Relaxed point defects in SnSe2 (I-42d)

Each is one defect in a periodic cell, named by the atoms that it adds and removes. Nearby atoms may have rearranged, and its site needn't be the most stable one. Unless it was free, the lattice is the bulk crystal's, which may come from another functional.

One Se vacancy (Se31Sn16, charge +2), loosely relaxed in r2SCAN+rVV10:
47
Lattice="-11.6461 0 0 0 -11.6461 0 -5.823 -5.823 10.7884" pbc="T T T"
Sn -5.762 -5.921 0.085
Sn -11.642 -5.913 0.164
Se -1.644 -1.452 1.065
Se -10.002 -4.361 1.334
Se -7.383 -1.34 1.334
Se -4.171 -10.184 1.353
Se -7.416 -7.383 1.357
Se -4.192 -4.379 1.352
Se -1.589 -7.312 1.6
Sn -11.673 -2.836 2.49
Sn -5.749 -2.82 2.612
Sn -5.829 -8.813 2.723
Se -10.315 -12.81 3.847
Se -4.17 -12.872 3.862
Sn -12.136 -7.749 3.858
Se -9.688 -7.213 3.925
Se -13.116 -4.418 3.901
Se -7.24 -4.35 4.003
Se -7.128 -10.463 4.19
Se -12.984 -10.152 4.19
Se -4.459 -7.26 4.21
Sn -8.818 -14.391 5.188
Sn -14.511 -14.476 5.331
Sn -3.181 -9.019 5.535
Sn -8.626 -8.924 5.531
Se -10.508 -4.21 6.446
Se -13.023 -7.408 6.562
Se -4.487 -4.309 6.631
Se -7.184 -13.154 6.696
Se -12.966 -13.045 6.755
Se -10.328 -10.211 6.874
Se -7.182 -7.172 6.94
Se -4.677 -10.351 7.03
Sn -8.979 -5.524 7.924
Sn -14.453 -5.651 7.96
Sn -8.722 -11.744 8.146
Sn -14.609 -11.812 8.257
Se -7.155 -16.033 9.288
Se -12.984 -15.743 9.313
Se -10.262 -7.276 9.259
Se -13.063 -10.206 9.48
Se -16.082 -13.399 9.612
Se -10.032 -13.346 9.604
Se -7.303 -10.171 9.565
Se -15.506 -7.368 9.573
Sn -6.316 -6.803 9.626
Sn -11.631 -17.374 10.746

One Se vacancy (Se31Sn16, charge -2), loosely relaxed in r2SCAN+rVV10:
47
Lattice="-11.6461 0 0 0 -11.6461 0 -5.823 -5.823 10.7884" pbc="T T T"
Sn -0.081 -5.796 0.05
Sn -11.123 -11.57 0.25
Se -1.493 -1.462 1.209
Se -4.289 -10.192 1.34
Se -7.468 -7.265 1.317
Se -10.059 -4.352 1.342
Se -4.262 -4.378 1.352
Se -7.456 -1.475 1.357
Se -1.548 -7.187 1.505
Sn -11.234 -8.819 2.406
Sn -11.708 -2.908 2.642
Sn -5.902 -8.751 2.684
Sn -5.838 -2.912 2.705
Se -13.012 -10.28 3.867
Se -4.355 -12.954 4.003
Se -7.501 -10.26 3.963
Se -10.24 -13.004 4.071
Se -4.453 -7.218 4.088
Se -13.106 -4.503 4.072
Se -7.291 -4.513 4.067
Se -10.295 -7.011 4.179
Sn -14.458 -8.823 5.268
Sn -14.554 -14.545 5.395
Sn -8.816 -8.577 5.414
Sn -8.765 -2.933 5.425
Se -4.489 -10.247 6.62
Se -12.941 -7.27 6.62
Se -7.156 -13.098 6.727
Se -10.348 -10.184 6.734
Se -4.504 -4.345 6.734
Se -12.968 -13.122 6.802
Se -7.11 -7.339 6.843
Se -10.278 -4.371 6.883
Sn -14.621 -5.977 8.012
Sn -14.598 -11.644 8.076
Sn -8.749 -11.627 8.073
Sn -8.577 -5.769 8.231
Se -16.149 -7.546 9.181
Se -13.132 -10.044 9.422
Se -7.299 -10.029 9.403
Se -10.229 -7.371 9.415
Se -13.302 -15.965 9.487
Se -16.072 -13.201 9.459
Se -10.171 -13.238 9.469
Se -7.15 -15.931 9.628
Sn -11.667 -11.646 10.765
Sn -11.703 -5.824 10.77

One Se vacancy (Se31Sn16, charge +3, atomic moments summing to 0.6 μB), loosely relaxed in r2SCAN+rVV10:
47
Lattice="-11.6461 0 0 0 -11.6461 0 -5.823 -5.823 10.7884" pbc="T T T"
Sn -5.779 -5.924 0.086
Sn -11.633 -5.926 0.181
Se -1.639 -1.444 1.044
Se -9.991 -4.359 1.333
Se -4.194 -4.386 1.342
Se -7.394 -1.323 1.331
Se -4.17 -10.177 1.357
Se -7.426 -7.393 1.366
Se -1.617 -7.273 1.637
Sn -11.66 -2.822 2.484
Sn -5.755 -2.819 2.596
Sn -5.827 -8.807 2.737
Se -10.291 -12.796 3.832
Se -4.194 -12.859 3.854
Sn -12.129 -7.743 3.881
Se -9.679 -7.199 3.937
Se -13.106 -4.401 3.903
Se -7.223 -4.354 4.007
Se -7.101 -10.465 4.218
Se -12.984 -10.16 4.179
Se -4.439 -7.246 4.205
Sn -8.819 -14.395 5.18
Sn -2.877 -14.458 5.319
Sn -3.179 -9.021 5.535
Sn -8.628 -8.926 5.535
Se -10.519 -4.198 6.443
Se -13.011 -7.416 6.561
Se -4.491 -4.322 6.609
Se -7.182 -13.209 6.741
Se -12.973 -13.036 6.751
Se -10.324 -10.234 6.871
Se -7.183 -7.17 6.943
Se -4.69 -10.361 7.016
Sn -14.451 -5.655 7.948
Sn -8.988 -5.524 7.914
Sn -8.731 -11.766 8.162
Sn -14.622 -11.811 8.264
Se -7.149 -16.025 9.28
Se -12.999 -15.734 9.305
Se -10.259 -7.271 9.27
Se -13.059 -10.196 9.463
Se -15.501 -7.394 9.545
Se -16.076 -13.414 9.623
Se -10.06 -13.361 9.613
Se -7.292 -10.191 9.568
Sn -6.3 -6.799 9.612
Sn -11.636 -17.357 10.74

One Se vacancy (Se31Sn16, charge +1, atomic moments summing to 0.6 μB), loosely relaxed in r2SCAN+rVV10:
47
Lattice="-11.6461 0 0 0 -11.6461 0 -5.823 -5.823 10.7884" pbc="T T T"
Sn -11.673 -5.871 0.108
Sn -5.743 -5.882 0.063
Se -4.131 -10.191 1.341
Se -7.362 -7.376 1.344
Se -10.069 -4.321 1.332
Se -7.339 -1.386 1.329
Se -1.576 -7.4 1.405
Se -4.164 -4.397 1.388
Se -1.591 -1.243 1.355
Sn -11.703 -2.821 2.583
Sn -5.768 -8.807 2.715
Sn -5.738 -2.85 2.655
Se -9.718 -7.245 3.712
Sn -12.218 -7.671 3.769
Se -10.259 -12.839 3.904
Se -4.266 -12.907 4.011
Se -13.118 -4.449 3.966
Se -7.245 -4.4 4.006
Se -7.121 -10.444 4.141
Se -13.038 -10.124 4.105
Se -4.425 -7.234 4.203
Sn -8.777 -14.424 5.229
Sn -14.541 -14.524 5.401
Sn -8.651 -8.846 5.395
Sn -3.125 -8.968 5.557
Se -10.473 -4.246 6.47
Se -13.014 -7.363 6.625
Se -7.166 -13.137 6.725
Se -4.494 -4.343 6.724
Se -12.949 -13.074 6.759
Se -10.333 -10.169 6.753
Se -7.2 -7.194 6.794
Se -4.635 -10.356 6.995
Sn -8.922 -5.594 7.903
Sn -8.745 -11.669 8.079
Sn -14.473 -5.711 8.062
Sn -14.563 -11.781 8.244
Se -10.245 -7.31 9.264
Se -7.169 -16.132 9.354
Se -13.004 -15.757 9.383
Se -10.114 -13.287 9.47
Se -13.072 -10.152 9.505
Se -7.329 -10.098 9.526
Se -16.058 -13.342 9.592
Se -15.546 -7.424 9.593
Sn -6.42 -6.97 9.742
Sn -11.595 -17.391 10.75

One Se vacancy (Se31Sn16, charge -1, atomic moments summing to 0.7 μB), relaxed in r2SCAN+rVV10:
47
Lattice="-11.6461 0 0 0 -11.6461 0 -5.823 -5.823 10.7884" pbc="T T T"
Sn -11.666 -5.819 0.048
Sn -5.822 -5.831 0.003
Sn -11.377 -11.383 0.197
Se -1.493 -1.407 1.223
Se -4.26 -10.205 1.341
Se -7.435 -7.281 1.345
Se -10.026 -4.355 1.343
Se -7.421 -1.482 1.341
Se -4.226 -4.384 1.366
Se -1.493 -7.289 1.465
Sn -11.395 -8.997 2.449
Sn -11.667 -2.89 2.629
Sn -5.855 -8.763 2.697
Sn -5.809 -2.905 2.706
Se -13.152 -10.35 3.891
Se -4.356 -12.943 4.041
Se -7.407 -10.323 3.977
Se -13.102 -4.49 4.011
Se -7.291 -4.49 4.038
Se -10.28 -12.968 4.093
Se -10.292 -7.208 4.055
Se -4.438 -7.161 4.07
Sn -14.471 -8.734 5.293
Sn -14.535 -14.546 5.38
Sn -8.756 -8.681 5.4
Sn -8.764 -2.912 5.392
Se -12.926 -7.217 6.644
Se -10.323 -10.205 6.74
Se -10.285 -4.488 6.699
Se -4.493 -4.347 6.719
Se -12.958 -13.098 6.771
Se -7.156 -13.133 6.751
Se -4.443 -10.077 6.772
Se -7.105 -7.365 6.835
Sn -14.582 -5.884 8.048
Sn -14.57 -11.643 8.088
Sn -8.725 -11.641 8.098
Sn -8.651 -5.826 8.162
Se -16.09 -13.223 9.396
Se -16.137 -7.364 9.355
Se -10.242 -7.41 9.402
Se -13.265 -15.906 9.524
Se -10.168 -13.244 9.462
Se -13.136 -10.063 9.479
Se -7.289 -10.047 9.464
Se -7.338 -15.857 9.568
Sn -11.678 -5.82 10.766

One interstitial Se atom (Se33Sn16, charge -2), loosely relaxed in r2SCAN+rVV10:
49
Lattice="-11.6461 0 0 0 -11.6461 0 -5.823 -5.823 10.7884" pbc="T T T"
Sn -5.789 -11.649 0.109
Sn -11.697 -11.421 0.149
Se -1.138 -3.177 0.562
Se -1.6 -7.216 1.174
Se -9.974 -9.903 1.263
Se -4.248 -4.478 1.261
Se -7.426 -7.409 1.356
Se -7.406 -1.532 1.369
Se -4.239 -10.235 1.551
Se -9.741 -4.977 1.702
Se -1.58 -12.293 1.884
Sn -11.683 -8.586 2.608
Sn -11.459 -3.392 2.674
Sn -5.813 -3.044 2.669
Sn -5.813 -8.694 2.832
Se -13.256 -10.212 3.836
Se -10.229 -13.2 3.917
Se -4.328 -13.123 4.031
Se -7.311 -10.318 4.111
Se -4.419 -7.028 4.148
Se -7.094 -4.709 4.102
Se -10.341 -7.19 4.266
Se -12.997 -4.715 4.298
Sn -8.748 -3.135 5.249
Sn -14.424 -8.571 5.44
Sn -14.509 -3.043 5.424
Sn -8.865 -8.85 5.501
Se -10.577 -10.451 6.485
Se -7.244 -13.291 6.588
Se -12.992 -13.056 6.666
Se -4.474 -10.023 6.709
Se -7.258 -7.24 6.681
Se -10.36 -4.426 6.753
Se -4.477 -4.346 6.903
Se -12.928 -7.206 7.03
Sn -8.967 -11.898 7.852
Sn -14.617 -11.603 8.001
Sn -8.73 -5.786 8.162
Sn -14.602 -5.835 8.315
Se -7.347 -10.233 8.597
Se -7.198 -15.769 9.296
Se -10.301 -13.402 9.428
Se -16.108 -13.083 9.365
Se -13.096 -10.102 9.407
Se -13.053 -15.866 9.556
Se -10.045 -7.408 9.619
Se -16.152 -7.362 9.657
Sn -5.85 -11.326 10.748
Sn -11.719 -11.751 10.757

One interstitial Se atom (Se33Sn16, charge -1, atomic moments summing to 0.6 μB), loosely relaxed in r2SCAN+rVV10:
49
Lattice="-11.6461 0 0 0 -11.6461 0 -5.823 -5.823 10.7884" pbc="T T T"
Sn -5.802 -11.68 0.067
Sn -11.674 -11.349 0.122
Se -1.308 -2.896 0.726
Se -1.58 -7.229 1.239
Se -9.956 -9.906 1.318
Se -7.476 -7.42 1.273
Se -4.278 -4.509 1.271
Se -7.416 -1.533 1.355
Se -4.273 -10.196 1.46
Se -9.714 -4.845 1.651
Se -1.613 -12.321 1.841
Sn -11.645 -8.566 2.675
Sn -11.477 -3.396 2.717
Sn -5.821 -3.036 2.661
Sn -5.872 -8.704 2.751
Se -10.276 -13.165 3.949
Se -4.305 -13.128 4.001
Se -13.106 -10.234 3.984
Se -7.321 -10.312 4.096
Se -4.408 -7.085 4.058
Se -7.146 -4.67 4.092
Se -10.297 -7.124 4.278
Se -13.006 -4.76 4.292
Sn -8.751 -3.071 5.274
Sn -2.921 -8.682 5.397
Sn -14.505 -3.062 5.406
Sn -8.82 -8.795 5.485
Se -7.212 -13.214 6.57
Se -12.981 -13.083 6.648
Se -10.488 -10.336 6.623
Se -4.543 -10.141 6.7
Se -7.19 -7.272 6.731
Se -10.328 -4.424 6.755
Se -4.501 -4.381 6.839
Se -13.027 -7.331 6.924
Sn -8.88 -11.835 7.916
Sn -14.62 -11.678 8.003
Sn -14.638 -5.883 8.245
Sn -8.705 -5.798 8.152
Se -7.249 -10.204 8.828
Se -7.229 -15.732 9.302
Se -10.242 -13.367 9.425
Se -16.037 -13.204 9.405
Se -13.125 -10.114 9.364
Se -13.067 -15.931 9.468
Se -10.06 -7.428 9.574
Se -16.176 -7.349 9.678
Sn -11.736 -11.747 10.721
Sn -17.421 -11.441 10.751

One interstitial Sn atom (Se32Sn17, charge +4), relaxed in r2SCAN+rVV10:
49
Lattice="-11.6461 0 0 0 -11.6461 0 -5.823 -5.823 10.7884" pbc="T T T"
Sn -5.948 -11.535 0.071
Sn -11.498 -5.923 0.096
Se -7.424 -1.576 1.245
Se -4.255 -10.165 1.349
Se -10.011 -4.243 1.273
Se -1.557 -7.285 1.36
Se -7.47 -7.209 1.449
Se -10.031 -10.282 1.455
Se -4.245 -4.547 1.531
Se -1.575 -1.324 1.523
Sn -11.594 -8.714 2.746
Sn -5.879 -8.75 2.734
Sn -11.597 -3.049 2.843
Sn -5.85 -2.778 2.826
Se -4.285 -12.882 4.044
Se -7.314 -10.389 4.048
Se -7.241 -4.497 4.044
Se -10.223 -12.959 4.057
Se -13.027 -10.315 4.099
Se -10.146 -7.087 4.056
Se -4.42 -7.142 4.054
Se -13.174 -4.587 4.064
Sn -14.55 -14.548 5.429
Sn -8.728 -8.738 5.364
Sn -2.927 -8.739 5.376
Sn -8.726 -2.906 5.375
Se -12.893 -13.135 6.742
Se -7.136 -13.103 6.748
Se -4.505 -10.264 6.68
Se -13.004 -7.249 6.721
Se -10.329 -4.384 6.701
Se -4.567 -4.3 6.748
Se -10.397 -10.103 6.763
Se -7.06 -7.375 6.769
Sn -8.61 -5.767 7.927
Sn -14.528 -11.678 8.032
Sn -8.862 -11.704 7.95
Sn -14.597 -5.776 8.041
Se -10.358 -7.372 9.248
Se -13.028 -15.835 9.304
Se -16.059 -13.272 9.336
Se -7.11 -10.103 9.266
Se -13.124 -10.063 9.439
Se -7.427 -15.851 9.535
Se -15.995 -7.393 9.452
Se -10.048 -13.261 9.56
Sn -17.396 -17.349 10.7
Sn -11.754 -11.774 10.701
Sn -8.742 -8.747 10.767

One interstitial Sn atom (Se32Sn17, charge +2), loosely relaxed in r2SCAN+rVV10:
49
Lattice="-11.6461 0 0 0 -11.6461 0 -5.823 -5.823 10.7884" pbc="T T T"
Sn -11.618 -11.557 0.075
Sn -5.814 -11.261 0.102
Sn -5.868 -6.177 0.105
Sn -0.038 -5.878 0.065
Se -7.316 -1.526 0.944
Se -4.291 -4.366 1.019
Se -10.086 -4.357 1.343
Se -1.62 -7.31 1.445
Se -1.579 -1.35 1.427
Se -10.008 -10.166 1.475
Se -4.198 -10.096 1.639
Se -7.429 -7.404 1.648
Sn -5.816 -2.935 2.519
Sn -11.646 -2.885 2.694
Sn -11.645 -8.736 2.788
Sn -5.791 -8.729 3.059
Se -4.428 -12.988 3.915
Se -13.135 -4.54 3.942
Se -7.281 -4.507 3.883
Se -10.165 -12.906 3.988
Se -13.073 -10.347 4.173
Se -10.262 -7.116 4.195
Se -7.313 -10.372 4.264
Se -4.338 -7.093 4.344
Sn -2.953 -2.958 5.241
Sn -8.666 -2.854 5.25
Sn -8.792 -8.713 5.504
Sn -14.497 -8.77 5.551
Se -13.043 -13.126 6.624
Se -10.236 -4.328 6.621
Se -4.518 -4.304 6.725
Se -7.107 -13.153 6.75
Se -10.375 -10.342 6.786
Se -4.539 -10.156 6.856
Se -7.124 -7.393 6.893
Se -12.918 -7.172 6.884
Sn -14.795 -11.946 8.005
Sn -8.484 -5.531 7.973
Sn -8.726 -11.808 8.17
Sn -14.601 -5.675 8.184
Sn -11.576 -8.771 9.034
Se -6.999 -15.682 9.37
Se -13.082 -15.648 9.383
Se -10.258 -13.457 9.391
Se -16.211 -13.43 9.485
Se -7.339 -10.137 9.472
Se -15.988 -7.337 9.495
Se -13.588 -10.6 9.811
Se -9.713 -6.799 9.815

One interstitial Sn atom (Se32Sn17, charge +3, atomic moments summing to 0.7 μB), loosely relaxed in r2SCAN+rVV10:
49
Lattice="-11.6461 0 0 0 -11.6461 0 -5.823 -5.823 10.7884" pbc="T T T"
Sn -11.618 -11.562 0.096
Sn -5.854 -11.276 0.13
Sn -5.789 -6.195 0.127
Sn -11.669 -5.885 0.078
Se -4.283 -4.276 0.918
Se -7.347 -1.559 0.905
Se -1.629 -7.317 1.427
Se -10.072 -4.389 1.381
Se -1.585 -1.34 1.447
Se -9.992 -10.158 1.456
Se -4.214 -10.097 1.627
Se -7.424 -7.382 1.621
Sn -5.833 -2.937 2.502
Sn -11.655 -2.901 2.69
Sn -11.645 -8.736 2.766
Sn -5.815 -8.731 3.061
Se -4.454 -12.998 3.915
Se -13.162 -4.542 3.939
Se -7.255 -4.514 3.894
Se -10.141 -12.931 3.96
Se -13.021 -10.366 4.184
Se -10.288 -7.096 4.174
Se -7.341 -10.35 4.299
Se -4.315 -7.112 4.323
Sn -2.973 -2.956 5.25
Sn -8.66 -2.869 5.254
Sn -14.478 -8.799 5.526
Sn -8.816 -8.658 5.511
Se -13.031 -13.136 6.613
Se -10.241 -4.323 6.633
Se -7.105 -13.107 6.715
Se -4.535 -4.337 6.718
Se -10.409 -10.245 6.909
Se -4.536 -10.12 6.871
Se -7.108 -7.382 6.886
Se -12.892 -7.215 6.934
Sn -14.786 -11.93 7.962
Sn -8.492 -5.551 7.965
Sn -8.709 -11.813 8.186
Sn -14.611 -5.668 8.193
Sn -11.622 -8.74 9.001
Se -13.075 -15.655 9.381
Se -10.224 -13.481 9.393
Se -7.147 -15.709 9.491
Se -16.109 -13.4 9.528
Se -7.295 -10.148 9.456
Se -16.019 -7.33 9.475
Se -13.476 -10.573 9.761
Se -9.786 -6.894 9.79

One interstitial Sn atom (Se32Sn17, charge +1, atomic moments summing to 0.6 μB), loosely relaxed in r2SCAN+rVV10:
49
Lattice="-11.6461 0 0 0 -11.6461 0 -5.823 -5.823 10.7884" pbc="T T T"
Sn -0.043 -11.65 0.07
Sn -5.732 -11.216 0.073
Sn -5.962 -6.214 0.086
Sn -11.628 -5.779 0.068
Se -7.291 -1.456 0.898
Se -4.322 -4.44 0.983
Se -10.024 -10.222 1.383
Se -1.603 -7.264 1.367
Se -10.041 -4.399 1.512
Se -1.616 -1.355 1.548
Se -4.163 -10.117 1.707
Se -7.466 -7.39 1.728
Sn -5.817 -2.928 2.444
Sn -11.644 -8.743 2.688
Sn -11.64 -2.884 2.768
Sn -5.786 -8.729 3.08
Se -4.429 -13.033 3.896
Se -7.27 -4.456 3.858
Se -10.168 -12.878 4.036
Se -13.138 -4.553 3.99
Se -13.061 -10.342 4.093
Se -10.299 -7.144 4.149
Se -7.326 -10.373 4.263
Se -4.324 -7.089 4.354
Sn -8.599 -14.432 5.278
Sn -3.02 -3.017 5.285
Sn -14.438 -8.755 5.528
Sn -8.838 -8.728 5.495
Se -13.084 -13.13 6.588
Se -10.178 -4.329 6.564
Se -7.088 -13.115 6.811
Se -10.339 -10.352 6.833
Se -4.51 -10.16 6.776
Se -7.134 -7.388 6.821
Se -4.536 -4.356 6.79
Se -12.94 -7.167 6.931
Sn -14.811 -11.941 7.995
Sn -8.467 -5.536 7.959
Sn -8.684 -11.793 8.375
Sn -14.623 -5.682 8.383
Sn -11.574 -8.778 8.953
Se -12.843 -15.56 9.276
Se -10.498 -13.525 9.304
Se -7.048 -15.698 9.427
Se -7.102 -9.979 9.403
Se -16.227 -7.469 9.414
Se -16.203 -13.403 9.515
Se -13.627 -10.559 9.787
Se -9.686 -6.835 9.786
